Relaxed structures from a DFT study of these cases:
- a 2-atom Ti cluster on bare TaC(100)
- a single Ti adatom on bare TaC(100)
- a 3-atom Ti cluster on bare TaC(100)
- a 4-atom Ti cluster on bare TaC(100)
- a 5-atom Ti cluster on bare TaC(100)
- a 6-atom Ti cluster on bare TaC(100)

They can include metastable forms and reference structures, such as a clean host or a free molecule. Learned potentials proposed many of the starting structures, and made any amorphous part.

A slab (C52Ta52Ti, net moment 1.4 μB), relaxed in r2SCAN+rVV10 with the first 52 atoms held:
105
Lattice="11.3545 0 0 0 11.3545 0 0 0 25.2" pbc="T T F"
C 0 0 2
Ta 2.184 0.437 2
C 4.367 0.873 2
Ta 6.551 1.31 2
C 8.734 1.747 2
Ta 10.918 2.184 2
C 1.747 2.62 2
Ta 3.93 3.057 2
C 6.114 3.494 2
Ta 8.298 3.93 2
C 10.481 4.367 2
Ta 1.31 4.804 2
C 3.494 5.24 2
Ta 5.677 5.677 2
C 7.861 6.114 2
Ta 10.044 6.551 2
C 0.873 6.987 2
Ta 3.057 7.424 2
C 5.24 7.861 2
Ta 7.424 8.298 2
C 9.608 8.734 2
Ta 0.437 9.171 2
C 2.62 9.608 2
Ta 4.804 10.044 2
C 6.987 10.481 2
Ta 9.171 10.918 2
Ta 0 0 4.227
C 2.184 0.437 4.227
Ta 4.367 0.873 4.227
C 6.551 1.31 4.227
Ta 8.734 1.747 4.227
C 10.918 2.184 4.227
Ta 1.747 2.62 4.227
C 3.93 3.057 4.227
Ta 6.114 3.494 4.227
C 8.298 3.93 4.227
Ta 10.481 4.367 4.227
C 1.31 4.804 4.227
Ta 3.494 5.24 4.227
C 5.677 5.677 4.227
Ta 7.861 6.114 4.227
C 10.044 6.551 4.227
Ta 0.873 6.987 4.227
C 3.057 7.424 4.227
Ta 5.24 7.861 4.227
C 7.424 8.298 4.227
Ta 9.608 8.734 4.227
C 0.437 9.171 4.227
Ta 2.62 9.608 4.227
C 4.804 10.044 4.227
Ta 6.987 10.481 4.227
C 9.171 10.918 4.227
Ta 2.182 0.433 6.398
Ta 6.562 1.333 6.42
Ta 10.895 2.196 6.42
Ta 3.937 3.061 6.394
Ta 1.302 4.8 6.394
Ta 5.699 5.665 6.42
Ta 10.031 6.528 6.42
Ta 3.057 7.428 6.397
Ta 7.427 8.29 6.394
Ta 0.44 9.17 6.398
Ta 4.799 10.046 6.398
Ta 9.166 10.925 6.394
C 11.351 0 6.476
C 4.366 0.876 6.477
C 8.733 1.742 6.489
C 1.742 2.618 6.475
C 6.108 3.494 6.489
Ta 8.296 3.93 6.544
C 10.486 4.367 6.489
C 3.496 5.243 6.475
C 7.86 6.119 6.489
C 0.873 6.985 6.477
C 5.242 7.861 6.477
C 9.609 8.731 6.475
C 2.62 9.608 6.472
C 6.984 10.485 6.475
Ta 0.011 -0.001 8.546
Ta 4.365 0.862 8.546
Ta 1.753 2.61 8.543
Ta 3.486 5.251 8.543
Ta 0.874 6.999 8.546
Ta 5.228 7.862 8.546
Ta 9.617 8.742 8.543
Ta 2.619 9.608 8.545
Ta 6.976 10.474 8.543
Ta 8.743 1.699 8.607
Ta 6.065 3.484 8.607
Ta 10.528 4.377 8.607
Ta 7.85 6.162 8.607
C 2.18 0.436 8.722
C 6.537 1.295 8.721
C 10.932 2.17 8.721
C 3.927 3.058 8.733
C 8.297 3.93 8.684
C 1.312 4.803 8.733
C 5.661 5.691 8.721
C 10.057 6.566 8.721
C 3.059 7.425 8.722
C 7.424 8.3 8.733
C 0.437 9.168 8.722
C 4.802 10.047 8.722
C 9.17 10.916 8.733
Ti 8.297 3.931 10.617

A slab (C52Ta52Ti, net moment 1.4 μB), relaxed in RPBE with the first 52 atoms held:
105
Lattice="11.3545 0 0 0 11.3545 0 0 0 25.2" pbc="T T F"
C 0 0 2
Ta 2.184 0.437 2
C 4.367 0.873 2
Ta 6.551 1.31 2
C 8.734 1.747 2
Ta 10.918 2.184 2
C 1.747 2.62 2
Ta 3.93 3.057 2
C 6.114 3.494 2
Ta 8.298 3.93 2
C 10.481 4.367 2
Ta 1.31 4.804 2
C 3.494 5.24 2
Ta 5.677 5.677 2
C 7.861 6.114 2
Ta 10.044 6.551 2
C 0.873 6.987 2
Ta 3.057 7.424 2
C 5.24 7.861 2
Ta 7.424 8.298 2
C 9.608 8.734 2
Ta 0.437 9.171 2
C 2.62 9.608 2
Ta 4.804 10.044 2
C 6.987 10.481 2
Ta 9.171 10.918 2
Ta 0 0 4.227
C 2.184 0.437 4.227
Ta 4.367 0.873 4.227
C 6.551 1.31 4.227
Ta 8.734 1.747 4.227
C 10.918 2.184 4.227
Ta 1.747 2.62 4.227
C 3.93 3.057 4.227
Ta 6.114 3.494 4.227
C 8.298 3.93 4.227
Ta 10.481 4.367 4.227
C 1.31 4.804 4.227
Ta 3.494 5.24 4.227
C 5.677 5.677 4.227
Ta 7.861 6.114 4.227
C 10.044 6.551 4.227
Ta 0.873 6.987 4.227
C 3.057 7.424 4.227
Ta 5.24 7.861 4.227
C 7.424 8.298 4.227
Ta 9.608 8.734 4.227
C 0.437 9.171 4.227
Ta 2.62 9.608 4.227
C 4.804 10.044 4.227
Ta 6.987 10.481 4.227
C 9.171 10.918 4.227
Ta 2.184 0.434 6.43
Ta 3.938 3.059 6.426
Ta 1.304 4.802 6.426
Ta 3.058 7.427 6.43
Ta 7.427 8.291 6.426
Ta 0.44 9.171 6.43
Ta 4.801 10.044 6.43
Ta 9.169 10.924 6.426
C 0 0.001 6.502
C 4.369 0.875 6.502
Ta 6.564 1.329 6.455
C 8.736 1.742 6.516
Ta 10.9 2.196 6.455
C 1.745 2.619 6.502
C 6.11 3.492 6.516
C 10.487 4.368 6.516
C 3.497 5.241 6.502
Ta 5.697 5.665 6.455
C 7.86 6.119 6.516
Ta 10.033 6.532 6.455
C 0.873 6.986 6.502
C 5.242 7.859 6.502
C 9.609 8.732 6.502
C 2.621 9.607 6.497
C 6.987 10.483 6.502
Ta 8.299 3.93 6.579
Ta 4.365 0.862 8.601
Ta 1.754 2.61 8.598
Ta 3.488 5.251 8.598
Ta 0.877 6.999 8.601
Ta 5.23 7.863 8.601
Ta 9.619 8.74 8.598
Ta 2.621 9.608 8.599
Ta 6.978 10.475 8.598
Ta 0.012 11.352 8.601
Ta 8.745 1.697 8.664
Ta 6.065 3.484 8.664
C 8.298 3.93 8.748
Ta 10.532 4.377 8.664
Ta 7.852 6.164 8.664
C 2.181 0.436 8.792
C 6.539 1.298 8.795
C 10.931 2.171 8.795
C 3.926 3.057 8.803
C 1.316 4.803 8.803
C 5.665 5.689 8.795
C 10.057 6.563 8.795
C 3.061 7.425 8.792
C 7.425 8.302 8.803
C 0.438 9.168 8.792
C 4.804 10.047 8.792
C 9.171 10.913 8.803
Ti 8.299 3.93 10.692

A slab (C52Ta52Ti, net moment 1.4 μB), relaxed in PBEsol with the first 52 atoms held:
105
Lattice="11.3545 0 0 0 11.3545 0 0 0 25.2" pbc="T T F"
C 0 0 2
Ta 2.184 0.437 2
C 4.367 0.873 2
Ta 6.551 1.31 2
C 8.734 1.747 2
Ta 10.918 2.184 2
C 1.747 2.62 2
Ta 3.93 3.057 2
C 6.114 3.494 2
Ta 8.298 3.93 2
C 10.481 4.367 2
Ta 1.31 4.804 2
C 3.494 5.24 2
Ta 5.677 5.677 2
C 7.861 6.114 2
Ta 10.044 6.551 2
C 0.873 6.987 2
Ta 3.057 7.424 2
C 5.24 7.861 2
Ta 7.424 8.298 2
C 9.608 8.734 2
Ta 0.437 9.171 2
C 2.62 9.608 2
Ta 4.804 10.044 2
C 6.987 10.481 2
Ta 9.171 10.918 2
Ta 0 0 4.227
C 2.184 0.437 4.227
Ta 4.367 0.873 4.227
C 6.551 1.31 4.227
Ta 8.734 1.747 4.227
C 10.918 2.184 4.227
Ta 1.747 2.62 4.227
C 3.93 3.057 4.227
Ta 6.114 3.494 4.227
C 8.298 3.93 4.227
Ta 10.481 4.367 4.227
C 1.31 4.804 4.227
Ta 3.494 5.24 4.227
C 5.677 5.677 4.227
Ta 7.861 6.114 4.227
C 10.044 6.551 4.227
Ta 0.873 6.987 4.227
C 3.057 7.424 4.227
Ta 5.24 7.861 4.227
C 7.424 8.298 4.227
Ta 9.608 8.734 4.227
C 0.437 9.171 4.227
Ta 2.62 9.608 4.227
C 4.804 10.044 4.227
Ta 6.987 10.481 4.227
C 9.171 10.918 4.227
Ta 2.184 0.433 6.389
Ta 6.562 1.33 6.41
Ta 10.898 2.195 6.41
Ta 3.936 3.06 6.387
Ta 1.304 4.801 6.386
Ta 5.697 5.665 6.41
Ta 10.032 6.531 6.41
Ta 3.057 7.428 6.389
Ta 7.427 8.291 6.386
Ta 0.441 9.171 6.389
Ta 4.8 10.044 6.389
Ta 9.168 10.924 6.386
C 11.353 0.001 6.459
C 4.368 0.875 6.459
C 8.735 1.74 6.468
C 1.743 2.618 6.459
C 6.107 3.493 6.467
Ta 8.297 3.93 6.506
C 10.488 4.368 6.468
C 3.497 5.242 6.459
C 7.859 6.121 6.468
C 0.872 6.986 6.459
C 5.242 7.86 6.459
C 9.61 8.73 6.459
C 2.62 9.608 6.455
C 6.985 10.485 6.459
Ta 4.366 0.862 8.523
Ta 1.753 2.611 8.52
Ta 3.487 5.25 8.52
Ta 0.875 6.998 8.523
Ta 5.229 7.862 8.523
Ta 9.617 8.741 8.52
Ta 2.62 9.608 8.522
Ta 6.978 10.474 8.52
Ta 0.011 11.353 8.523
Ta 8.744 1.699 8.576
Ta 6.066 3.484 8.576
C 8.297 3.93 8.648
Ta 10.529 4.377 8.576
Ta 7.851 6.162 8.576
C 2.181 0.436 8.699
C 6.539 1.298 8.702
C 10.93 2.172 8.702
C 3.928 3.058 8.709
C 1.312 4.803 8.709
C 5.665 5.689 8.702
C 10.056 6.563 8.702
C 3.06 7.425 8.699
C 7.425 8.3 8.709
C 0.438 9.168 8.699
C 4.803 10.047 8.699
C 9.17 10.915 8.709
Ti 8.297 3.93 10.556

A slab (C52Ta52Ti2, net moment 2.3 μB), relaxed in r2SCAN+rVV10 with the first 52 atoms held:
106
Lattice="11.3545 0 0 0 11.3545 0 0 0 25.2" pbc="T T F"
C 0 0 2
Ta 2.184 0.437 2
C 4.367 0.873 2
Ta 6.551 1.31 2
C 8.734 1.747 2
Ta 10.918 2.184 2
C 1.747 2.62 2
Ta 3.93 3.057 2
C 6.114 3.494 2
Ta 8.298 3.93 2
C 10.481 4.367 2
Ta 1.31 4.804 2
C 3.494 5.24 2
Ta 5.677 5.677 2
C 7.861 6.114 2
Ta 10.044 6.551 2
C 0.873 6.987 2
Ta 3.057 7.424 2
C 5.24 7.861 2
Ta 7.424 8.298 2
C 9.608 8.734 2
Ta 0.437 9.171 2
C 2.62 9.608 2
Ta 4.804 10.044 2
C 6.987 10.481 2
Ta 9.171 10.918 2
Ta 0 0 4.227
C 2.184 0.437 4.227
Ta 4.367 0.873 4.227
C 6.551 1.31 4.227
Ta 8.734 1.747 4.227
C 10.918 2.184 4.227
Ta 1.747 2.62 4.227
C 3.93 3.057 4.227
Ta 6.114 3.494 4.227
C 8.298 3.93 4.227
Ta 10.481 4.367 4.227
C 1.31 4.804 4.227
Ta 3.494 5.24 4.227
C 5.677 5.677 4.227
Ta 7.861 6.114 4.227
C 10.044 6.551 4.227
Ta 0.873 6.987 4.227
C 3.057 7.424 4.227
Ta 5.24 7.861 4.227
C 7.424 8.298 4.227
Ta 9.608 8.734 4.227
C 0.437 9.171 4.227
Ta 2.62 9.608 4.227
C 4.804 10.044 4.227
Ta 6.987 10.481 4.227
C 9.171 10.918 4.227
Ta 6.531 1.317 6.408
Ta 10.937 2.177 6.408
Ta 8.289 3.928 6.391
Ta 1.328 4.788 6.408
Ta 5.669 5.66 6.401
Ta 10.043 6.557 6.391
Ta 3.057 7.424 6.387
Ta 7.426 8.291 6.391
Ta 0.446 9.188 6.402
Ta 4.786 10.06 6.409
Ta 9.18 10.92 6.391
C 11.353 0.003 6.497
Ta 2.199 0.46 6.535
C 4.372 0.87 6.456
C 8.734 1.747 6.473
C 1.742 2.623 6.456
Ta 3.915 3.034 6.535
C 6.116 3.491 6.497
C 10.483 4.369 6.468
C 3.493 5.242 6.497
C 7.857 6.11 6.471
C 0.874 6.991 6.474
C 5.24 7.857 6.474
C 9.611 8.738 6.471
C 2.621 9.605 6.497
C 6.986 10.478 6.468
Ta 8.734 1.747 8.542
Ta 10.454 4.382 8.537
Ta 7.857 6.125 8.541
Ta 0.854 6.984 8.543
Ta 5.26 7.864 8.543
Ta 9.611 8.723 8.541
Ta 7.015 10.466 8.537
Ta 4.453 0.813 8.628
Ta 1.661 2.68 8.628
Ta 6.159 3.513 8.594
Ta 3.496 5.292 8.594
Ta 2.618 9.556 8.594
Ta 11.309 11.335 8.594
C 2.183 0.441 8.701
C 6.569 1.296 8.733
C 10.899 2.197 8.733
C 3.931 3.053 8.701
C 8.297 3.931 8.729
C 1.294 4.821 8.735
C 5.684 5.681 8.73
C 10.043 6.557 8.716
C 3.057 7.424 8.74
C 7.426 8.291 8.715
C 0.43 9.167 8.73
C 4.82 10.026 8.735
C 9.171 10.916 8.729
Ti 2.378 0.713 10.662
Ti 3.737 2.783 10.662

A slab (C52Ta52Ti2, net moment 2.3 μB), relaxed in r2SCAN+rVV10 with the first 52 atoms held:
106
Lattice="11.3545 0 0 0 11.3545 0 0 0 25.2" pbc="T T F"
C 0 0 2
Ta 2.184 0.437 2
C 4.367 0.873 2
Ta 6.551 1.31 2
C 8.734 1.747 2
Ta 10.918 2.184 2
C 1.747 2.62 2
Ta 3.93 3.057 2
C 6.114 3.494 2
Ta 8.298 3.93 2
C 10.481 4.367 2
Ta 1.31 4.804 2
C 3.494 5.24 2
Ta 5.677 5.677 2
C 7.861 6.114 2
Ta 10.044 6.551 2
C 0.873 6.987 2
Ta 3.057 7.424 2
C 5.24 7.861 2
Ta 7.424 8.298 2
C 9.608 8.734 2
Ta 0.437 9.171 2
C 2.62 9.608 2
Ta 4.804 10.044 2
C 6.987 10.481 2
Ta 9.171 10.918 2
Ta 0 0 4.227
C 2.184 0.437 4.227
Ta 4.367 0.873 4.227
C 6.551 1.31 4.227
Ta 8.734 1.747 4.227
C 10.918 2.184 4.227
Ta 1.747 2.62 4.227
C 3.93 3.057 4.227
Ta 6.114 3.494 4.227
C 8.298 3.93 4.227
Ta 10.481 4.367 4.227
C 1.31 4.804 4.227
Ta 3.494 5.24 4.227
C 5.677 5.677 4.227
Ta 7.861 6.114 4.227
C 10.044 6.551 4.227
Ta 0.873 6.987 4.227
C 3.057 7.424 4.227
Ta 5.24 7.861 4.227
C 7.424 8.298 4.227
Ta 9.608 8.734 4.227
C 0.437 9.171 4.227
Ta 2.62 9.608 4.227
C 4.804 10.044 4.227
Ta 6.987 10.481 4.227
C 9.171 10.918 4.227
Ta 2.174 0.434 6.389
Ta 6.568 1.295 6.407
Ta 10.91 2.165 6.401
Ta 3.928 3.063 6.39
Ta 8.297 3.931 6.384
Ta 1.312 4.798 6.39
Ta 5.685 5.696 6.4
Ta 10.026 6.567 6.407
Ta 3.067 7.426 6.391
Ta 0.417 9.179 6.408
Ta 4.825 10.036 6.408
C 4.368 0.875 6.468
C 8.734 1.748 6.497
C 1.744 2.617 6.471
C 6.114 3.498 6.474
C 10.481 4.363 6.474
C 3.497 5.244 6.471
C 7.861 6.113 6.497
C 0.872 6.986 6.468
C 5.239 7.863 6.497
Ta 7.437 8.323 6.539
C 9.612 8.729 6.457
C 2.62 9.608 6.473
C 6.982 10.486 6.456
Ta 9.157 10.891 6.537
C 0.001 11.352 6.497
Ta 4.338 0.89 8.536
Ta 1.744 2.632 8.541
Ta 6.093 3.49 8.541
Ta 10.502 4.371 8.541
Ta 3.496 5.228 8.541
Ta 0.902 6.972 8.536
Ta 2.62 9.608 8.542
Ta 0.044 0.02 8.596
Ta 8.735 1.799 8.591
Ta 7.86 6.06 8.592
Ta 5.194 7.84 8.597
Ta 9.695 8.673 8.629
Ta 6.902 10.544 8.629
C 2.183 0.438 8.729
C 6.534 1.329 8.732
C 10.925 2.187 8.73
C 3.929 3.063 8.715
C 8.297 3.93 8.74
C 1.311 4.797 8.715
C 5.67 5.674 8.73
C 10.061 6.531 8.733
C 3.057 7.423 8.729
C 7.425 8.302 8.701
C 0.455 9.157 8.734
C 4.786 10.059 8.735
C 9.171 10.914 8.7
Ti 7.594 8.581 10.66
Ti 8.995 10.629 10.662

A slab (C52Ta52Ti2, net moment 2 μB), relaxed in RPBE with the first 52 atoms held:
106
Lattice="11.3545 0 0 0 11.3545 0 0 0 25.2" pbc="T T F"
C 0 0 2
Ta 2.184 0.437 2
C 4.367 0.873 2
Ta 6.551 1.31 2
C 8.734 1.747 2
Ta 10.918 2.184 2
C 1.747 2.62 2
Ta 3.93 3.057 2
C 6.114 3.494 2
Ta 8.298 3.93 2
C 10.481 4.367 2
Ta 1.31 4.804 2
C 3.494 5.24 2
Ta 5.677 5.677 2
C 7.861 6.114 2
Ta 10.044 6.551 2
C 0.873 6.987 2
Ta 3.057 7.424 2
C 5.24 7.861 2
Ta 7.424 8.298 2
C 9.608 8.734 2
Ta 0.437 9.171 2
C 2.62 9.608 2
Ta 4.804 10.044 2
C 6.987 10.481 2
Ta 9.171 10.918 2
Ta 0 0 4.227
C 2.184 0.437 4.227
Ta 4.367 0.873 4.227
C 6.551 1.31 4.227
Ta 8.734 1.747 4.227
C 10.918 2.184 4.227
Ta 1.747 2.62 4.227
C 3.93 3.057 4.227
Ta 6.114 3.494 4.227
C 8.298 3.93 4.227
Ta 10.481 4.367 4.227
C 1.31 4.804 4.227
Ta 3.494 5.24 4.227
C 5.677 5.677 4.227
Ta 7.861 6.114 4.227
C 10.044 6.551 4.227
Ta 0.873 6.987 4.227
C 3.057 7.424 4.227
Ta 5.24 7.861 4.227
C 7.424 8.298 4.227
Ta 9.608 8.734 4.227
C 0.437 9.171 4.227
Ta 2.62 9.608 4.227
C 4.804 10.044 4.227
Ta 6.987 10.481 4.227
C 9.171 10.918 4.227
Ta 2.176 0.435 6.425
Ta 6.565 1.297 6.441
Ta 10.912 2.167 6.437
Ta 3.929 3.063 6.425
Ta 8.297 3.93 6.421
Ta 1.311 4.798 6.425
Ta 5.684 5.693 6.436
Ta 10.03 6.564 6.441
Ta 3.064 7.425 6.425
Ta 0.419 9.177 6.442
Ta 4.822 10.039 6.442
C 4.368 0.875 6.496
C 8.733 1.748 6.524
C 1.745 2.618 6.498
C 6.114 3.497 6.501
C 10.481 4.364 6.501
C 3.496 5.243 6.498
C 7.862 6.113 6.524
C 0.873 6.985 6.496
C 5.239 7.864 6.525
C 9.612 8.73 6.49
C 2.62 9.608 6.5
C 6.983 10.486 6.49
C 0.002 11.352 6.525
Ta 7.436 8.32 6.57
Ta 9.158 10.895 6.57
Ta 4.343 0.889 8.593
Ta 8.735 1.799 8.646
Ta 1.745 2.63 8.598
Ta 6.095 3.492 8.598
Ta 10.5 4.369 8.598
Ta 3.495 5.23 8.598
Ta 7.86 6.062 8.646
Ta 0.898 6.972 8.593
Ta 2.62 9.608 8.597
Ta 0.046 0.018 8.65
Ta 5.193 7.843 8.651
Ta 9.687 8.677 8.689
Ta 6.908 10.539 8.689
C 2.186 0.438 8.798
C 6.538 1.329 8.805
C 10.924 2.184 8.807
C 3.93 3.063 8.787
C 8.297 3.93 8.808
C 1.311 4.798 8.787
C 5.671 5.676 8.807
C 10.057 6.532 8.805
C 3.055 7.423 8.798
C 7.424 8.303 8.768
C 0.454 9.159 8.807
C 4.787 10.056 8.807
C 9.171 10.912 8.769
Ti 7.595 8.57 10.752
Ti 8.997 10.643 10.753

A slab (C52Ta52Ti2, net moment 1.8 μB), relaxed in PBEsol with the first 52 atoms held:
106
Lattice="11.3545 0 0 0 11.3545 0 0 0 25.2" pbc="T T F"
C 0 0 2
Ta 2.184 0.437 2
C 4.367 0.873 2
Ta 6.551 1.31 2
C 8.734 1.747 2
Ta 10.918 2.184 2
C 1.747 2.62 2
Ta 3.93 3.057 2
C 6.114 3.494 2
Ta 8.298 3.93 2
C 10.481 4.367 2
Ta 1.31 4.804 2
C 3.494 5.24 2
Ta 5.677 5.677 2
C 7.861 6.114 2
Ta 10.044 6.551 2
C 0.873 6.987 2
Ta 3.057 7.424 2
C 5.24 7.861 2
Ta 7.424 8.298 2
C 9.608 8.734 2
Ta 0.437 9.171 2
C 2.62 9.608 2
Ta 4.804 10.044 2
C 6.987 10.481 2
Ta 9.171 10.918 2
Ta 0 0 4.227
C 2.184 0.437 4.227
Ta 4.367 0.873 4.227
C 6.551 1.31 4.227
Ta 8.734 1.747 4.227
C 10.918 2.184 4.227
Ta 1.747 2.62 4.227
C 3.93 3.057 4.227
Ta 6.114 3.494 4.227
C 8.298 3.93 4.227
Ta 10.481 4.367 4.227
C 1.31 4.804 4.227
Ta 3.494 5.24 4.227
C 5.677 5.677 4.227
Ta 7.861 6.114 4.227
C 10.044 6.551 4.227
Ta 0.873 6.987 4.227
C 3.057 7.424 4.227
Ta 5.24 7.861 4.227
C 7.424 8.298 4.227
Ta 9.608 8.734 4.227
C 0.437 9.171 4.227
Ta 2.62 9.608 4.227
C 4.804 10.044 4.227
Ta 6.987 10.481 4.227
C 9.171 10.918 4.227
Ta 2.175 0.435 6.385
Ta 6.565 1.298 6.399
Ta 10.912 2.167 6.395
Ta 3.929 3.063 6.385
Ta 8.297 3.93 6.382
Ta 1.312 4.798 6.385
Ta 5.683 5.693 6.395
Ta 10.03 6.563 6.4
Ta 3.065 7.426 6.385
C 9.614 8.728 6.444
Ta 0.42 9.177 6.4
Ta 4.821 10.039 6.4
C 6.981 10.487 6.444
C 4.368 0.875 6.454
C 8.733 1.748 6.476
C 1.745 2.617 6.455
C 6.114 3.498 6.457
C 10.481 4.362 6.457
C 3.496 5.244 6.455
C 7.862 6.113 6.475
C 0.872 6.985 6.454
C 5.238 7.864 6.476
Ta 7.437 8.322 6.501
C 2.62 9.608 6.456
Ta 9.158 10.893 6.501
C 0.002 11.351 6.476
Ta 4.343 0.888 8.518
Ta 1.744 2.63 8.521
Ta 6.095 3.491 8.521
Ta 10.5 4.369 8.521
Ta 3.496 5.23 8.521
Ta 0.898 6.973 8.518
Ta 2.62 9.608 8.52
Ta 0.044 0.017 8.563
Ta 8.734 1.797 8.56
Ta 7.861 6.063 8.56
Ta 5.196 7.844 8.564
Ta 9.688 8.676 8.595
Ta 6.907 10.54 8.595
C 2.183 0.438 8.704
C 6.538 1.328 8.715
C 10.923 2.183 8.714
C 3.929 3.063 8.696
C 8.297 3.93 8.713
C 1.311 4.798 8.696
C 5.672 5.678 8.714
C 10.056 6.532 8.715
C 3.057 7.423 8.704
C 7.426 8.305 8.668
C 0.452 9.159 8.717
C 4.788 10.056 8.717
C 9.169 10.91 8.669
Ti 7.603 8.58 10.608
Ti 8.99 10.633 10.608

A slab (C52Ta52Ti3, net moment 3.7 μB), relaxed in r2SCAN+rVV10 with the first 52 atoms held:
107
Lattice="11.3545 0 0 0 11.3545 0 0 0 25.2" pbc="T T F"
C 0 0 2
Ta 2.184 0.437 2
C 4.367 0.873 2
Ta 6.551 1.31 2
C 8.734 1.747 2
Ta 10.918 2.184 2
C 1.747 2.62 2
Ta 3.93 3.057 2
C 6.114 3.494 2
Ta 8.298 3.93 2
C 10.481 4.367 2
Ta 1.31 4.804 2
C 3.494 5.24 2
Ta 5.677 5.677 2
C 7.861 6.114 2
Ta 10.044 6.551 2
C 0.873 6.987 2
Ta 3.057 7.424 2
C 5.24 7.861 2
Ta 7.424 8.298 2
C 9.608 8.734 2
Ta 0.437 9.171 2
C 2.62 9.608 2
Ta 4.804 10.044 2
C 6.987 10.481 2
Ta 9.171 10.918 2
Ta 0 0 4.227
C 2.184 0.437 4.227
Ta 4.367 0.873 4.227
C 6.551 1.31 4.227
Ta 8.734 1.747 4.227
C 10.918 2.184 4.227
Ta 1.747 2.62 4.227
C 3.93 3.057 4.227
Ta 6.114 3.494 4.227
C 8.298 3.93 4.227
Ta 10.481 4.367 4.227
C 1.31 4.804 4.227
Ta 3.494 5.24 4.227
C 5.677 5.677 4.227
Ta 7.861 6.114 4.227
C 10.044 6.551 4.227
Ta 0.873 6.987 4.227
C 3.057 7.424 4.227
Ta 5.24 7.861 4.227
C 7.424 8.298 4.227
Ta 9.608 8.734 4.227
C 0.437 9.171 4.227
Ta 2.62 9.608 4.227
C 4.804 10.044 4.227
Ta 6.987 10.481 4.227
C 9.171 10.918 4.227
Ta 2.186 0.437 6.385
Ta 6.547 1.304 6.386
Ta 10.927 2.208 6.406
Ta 3.91 3.07 6.405
Ta 8.313 3.936 6.399
Ta 5.665 5.679 6.396
C 0.874 6.989 6.416
Ta 7.435 8.297 6.395
Ta 0.441 9.153 6.415
Ta 4.798 10.035 6.398
Ta 9.17 10.916 6.385
C 0.001 0.002 6.469
C 4.365 0.871 6.468
C 8.734 1.749 6.465
C 1.744 2.62 6.487
C 6.112 3.491 6.464
C 10.48 4.364 6.475
Ta 1.305 4.824 6.512
C 3.495 5.234 6.474
C 7.858 6.113 6.488
Ta 10.073 6.537 6.509
Ta 3.036 7.401 6.51
C 5.246 7.859 6.49
C 9.611 8.739 6.482
C 2.621 9.609 6.48
C 6.987 10.479 6.467
Ta 4.382 0.877 8.535
Ta 8.728 1.729 8.533
Ta 6.129 3.473 8.531
Ta 6.976 10.489 8.536
Ta 11.347 11.351 8.537
Ta 1.756 2.568 8.585
Ta 10.424 4.312 8.638
C 1.313 4.784 8.645
Ta 3.57 5.206 8.634
Ta 7.821 6.1 8.564
Ta 0.859 7.062 8.599
Ta 5.28 7.881 8.568
Ta 9.578 8.78 8.579
Ta 2.627 9.661 8.579
C 2.185 0.435 8.724
C 6.548 1.304 8.703
C 10.904 2.175 8.721
C 3.944 3.046 8.722
C 8.284 3.916 8.715
C 5.693 5.667 8.72
C 10.034 6.553 8.715
C 3.068 7.425 8.715
C 7.417 8.301 8.723
C 0.43 9.207 8.717
C 4.815 10.05 8.714
C 9.167 10.923 8.711
Ti 1.29 4.922 10.627
Ti 10.523 6.547 10.683
Ti 2.636 7.223 10.682

A slab (C52Ta52Ti3, net moment 3.8 μB), relaxed in r2SCAN+rVV10 with the first 52 atoms held:
107
Lattice="11.3545 0 0 0 11.3545 0 0 0 25.2" pbc="T T F"
C 0 0 2
Ta 2.184 0.437 2
C 4.367 0.873 2
Ta 6.551 1.31 2
C 8.734 1.747 2
Ta 10.918 2.184 2
C 1.747 2.62 2
Ta 3.93 3.057 2
C 6.114 3.494 2
Ta 8.298 3.93 2
C 10.481 4.367 2
Ta 1.31 4.804 2
C 3.494 5.24 2
Ta 5.677 5.677 2
C 7.861 6.114 2
Ta 10.044 6.551 2
C 0.873 6.987 2
Ta 3.057 7.424 2
C 5.24 7.861 2
Ta 7.424 8.298 2
C 9.608 8.734 2
Ta 0.437 9.171 2
C 2.62 9.608 2
Ta 4.804 10.044 2
C 6.987 10.481 2
Ta 9.171 10.918 2
Ta 0 0 4.227
C 2.184 0.437 4.227
Ta 4.367 0.873 4.227
C 6.551 1.31 4.227
Ta 8.734 1.747 4.227
C 10.918 2.184 4.227
Ta 1.747 2.62 4.227
C 3.93 3.057 4.227
Ta 6.114 3.494 4.227
C 8.298 3.93 4.227
Ta 10.481 4.367 4.227
C 1.31 4.804 4.227
Ta 3.494 5.24 4.227
C 5.677 5.677 4.227
Ta 7.861 6.114 4.227
C 10.044 6.551 4.227
Ta 0.873 6.987 4.227
C 3.057 7.424 4.227
Ta 5.24 7.861 4.227
C 7.424 8.298 4.227
Ta 9.608 8.734 4.227
C 0.437 9.171 4.227
Ta 2.62 9.608 4.227
C 4.804 10.044 4.227
Ta 6.987 10.481 4.227
C 9.171 10.918 4.227
Ta 6.537 1.3 6.397
Ta 10.94 2.169 6.405
Ta 3.92 3.032 6.405
Ta 8.302 3.936 6.387
Ta 1.309 4.803 6.381
Ta 5.677 5.684 6.383
Ta 10.05 6.565 6.398
Ta 3.053 7.441 6.411
Ta 7.414 8.302 6.394
C 2.619 9.605 6.424
Ta 9.182 10.913 6.395
C 11.353 0.006 6.477
Ta 2.189 0.416 6.526
C 4.369 0.875 6.481
C 8.737 1.749 6.469
C 1.748 2.622 6.493
C 6.114 3.491 6.468
C 10.483 4.371 6.472
C 3.494 5.239 6.475
C 7.862 6.117 6.47
C 0.873 6.986 6.488
C 5.238 7.855 6.486
C 9.6 8.736 6.499
Ta 0.451 9.197 6.526
Ta 4.777 10.053 6.525
C 6.99 10.483 6.497
Ta 8.718 1.771 8.536
Ta 6.123 3.514 8.536
Ta 10.463 4.364 8.54
Ta 3.505 5.242 8.543
Ta 7.873 6.105 8.54
Ta 11.275 0.041 8.641
Ta 4.426 0.931 8.644
Ta 1.737 2.677 8.595
Ta 0.867 6.932 8.585
Ta 5.274 7.81 8.59
Ta 9.569 8.71 8.583
Ta 2.631 9.524 8.605
Ta 7.027 10.495 8.577
C 2.184 0.452 8.655
C 6.564 1.323 8.723
C 10.906 2.196 8.733
C 3.945 3.062 8.732
C 8.301 3.936 8.714
C 1.309 4.806 8.737
C 5.681 5.671 8.725
C 10.034 6.546 8.725
C 3.061 7.387 8.727
C 7.431 8.293 8.736
C 0.427 9.173 8.727
C 4.81 10.041 8.719
C 9.153 10.93 8.737
Ti 2.204 0.322 10.631
Ti 0.805 9.424 10.694
Ti 4.345 9.993 10.679
